Relaxed point defects in InS (Pnnm)

Each is one defect in a periodic cell, named by the atoms that it adds and removes. Nearby atoms may have rearranged, and its site needn't be the most stable one. Unless it was free, the lattice is the bulk crystal's, which may come from another functional.

Cd in place of one In atom (CdIn23S24, charge +1), relaxed in HSE06:
48
Lattice="9.4056 0 3.9635 4.7028 10.6599 0 0 0 11.8906" pbc="T T T"
S 7.198 9.004 1.978
In 3.001 4.078 2.087
In 6.546 6.595 2.075
S 2.283 1.666 2.164
In 0.578 1.301 3.999
In 5.287 1.287 3.999
S 4.554 3.695 4.025
S 9.079 3.84 3.99
S 4.924 7.015 3.975
S 9.652 7.099 3.964
In 12.983 8.638 3.954
In 4.173 9.396 4.018
In 8.736 9.457 3.965
S 7.202 8.984 5.937
S 6.858 1.634 5.975
S 2.141 1.706 5.972
In 7.551 4.041 5.979
In 2.937 4.078 5.957
In 11.002 6.497 6.034
In 6.44 6.587 5.969
S 11.866 8.949 6.057
In 0.588 1.306 7.94
In 5.286 1.281 7.95
S 4.555 3.696 7.88
S 9.157 3.657 7.915
S 4.911 7.016 7.95
In 4.187 9.403 7.871
In 8.745 9.436 7.918
S 9.539 7.028 8.001
S 2.28 1.664 9.795
In 3.023 4.074 9.837
In 6.575 6.602 9.815
S 6.831 1.676 9.938
In 7.641 4.04 9.905
In 11.166 6.607 9.921
S 7.187 9.022 9.902
S 11.969 8.977 9.91
In 5.29 1.255 11.913
Cd 1.084 1.854 11.929
S 4.421 3.615 11.916
S 9.141 3.658 11.909
S 5.045 6.778 11.885
S 9.556 7.036 11.854
In 8.738 9.426 11.884
S 11.874 8.949 13.743
In 11.034 6.499 13.802
S 6.829 1.649 13.898
In 7.585 4.029 13.878

Cd in place of one In atom (CdIn23S24, atomic moments summing to 0.6 μB), relaxed in HSE06:
48
Lattice="9.4056 0 3.9635 4.7028 10.6599 0 0 0 11.8906" pbc="T T T"
In 2.909 4.032 1.99
In 6.493 6.583 2.018
S 7.246 8.975 1.955
S 2.179 1.643 2.056
In 8.791 9.412 3.949
In 0.598 1.28 3.978
In 5.271 1.282 3.967
S 4.481 3.668 3.954
S 9.142 3.712 3.958
S 4.93 7.021 3.971
S 9.657 7.052 3.962
S 6.831 1.679 5.943
In 2.937 4.076 5.929
In 7.627 4.063 5.929
In 6.472 6.597 5.946
In 11.166 6.587 5.95
S 7.26 8.983 5.938
S 11.993 8.984 5.945
S 2.14 1.704 5.957
In 0.601 1.279 7.93
In 5.268 1.293 7.923
S 9.166 3.646 7.912
S 4.474 3.678 7.906
S 4.942 7.022 7.928
S 9.645 7.033 7.933
In 8.805 9.408 7.919
In 13.548 9.405 7.939
S 2.187 1.638 9.854
S 6.81 1.679 9.918
In 2.913 4.031 9.883
In 7.632 4.042 9.889
In 6.494 6.582 9.883
In 11.178 6.608 9.914
S 7.248 8.972 9.898
S 11.98 8.981 9.892
In 13.551 9.403 11.85
In 5.277 1.275 11.908
Cd 0.691 1.383 11.9
S 4.43 3.636 11.883
S 9.159 3.644 11.872
S 4.965 6.919 11.897
S 9.65 7.037 11.902
In 4.091 9.225 11.875
In 8.798 9.404 11.875
S 11.996 8.985 13.839
S 6.828 1.682 13.89
In 7.642 4.055 13.872
In 11.177 6.585 13.874

Cd in place of one In atom (CdIn23S24, charge -1), relaxed in HSE06:
48
Lattice="9.4056 0 3.9635 4.7028 10.6599 0 0 0 11.8906" pbc="T T T"
S 2.221 1.666 2.04
In 2.921 4.037 1.997
In 6.462 6.585 1.965
S 7.289 8.957 1.983
In 0.627 1.268 3.937
S 9.171 3.658 3.948
In 5.278 1.289 3.962
S 4.498 3.683 3.97
S 4.956 7.038 3.97
S 9.659 7.018 3.97
In 8.85 9.391 3.953
In 2.942 4.067 5.936
In 7.649 4.051 5.9
In 6.491 6.595 5.95
S 11.964 8.947 5.933
S 7.289 8.975 5.928
S 2.137 1.693 5.954
S 6.808 1.683 5.962
In 11.19 6.582 5.953
In 5.244 1.299 7.932
S 9.148 3.628 7.918
S 4.487 3.695 7.907
S 4.951 7.039 7.927
S 9.637 7.003 7.933
In 8.835 9.387 7.914
In 13.506 9.407 7.895
In 0.625 1.268 7.965
S 2.213 1.67 9.869
S 6.793 1.68 9.922
In 2.904 4.045 9.879
In 7.611 4.048 9.898
In 6.455 6.591 9.928
In 11.171 6.599 9.911
S 7.282 8.958 9.886
S 11.975 8.974 9.894
Cd 0.645 1.243 11.901
In 5.232 1.287 11.899
S 9.141 3.626 11.88
S 4.435 3.662 11.874
S 4.917 7.01 11.896
S 9.627 7.009 11.883
In 8.803 9.391 11.882
In 13.5 9.408 11.9
S 6.799 1.69 13.861
In 7.644 4.058 13.897
In 11.176 6.59 13.863
S 11.951 8.956 13.853
In 13.568 9.452 15.837
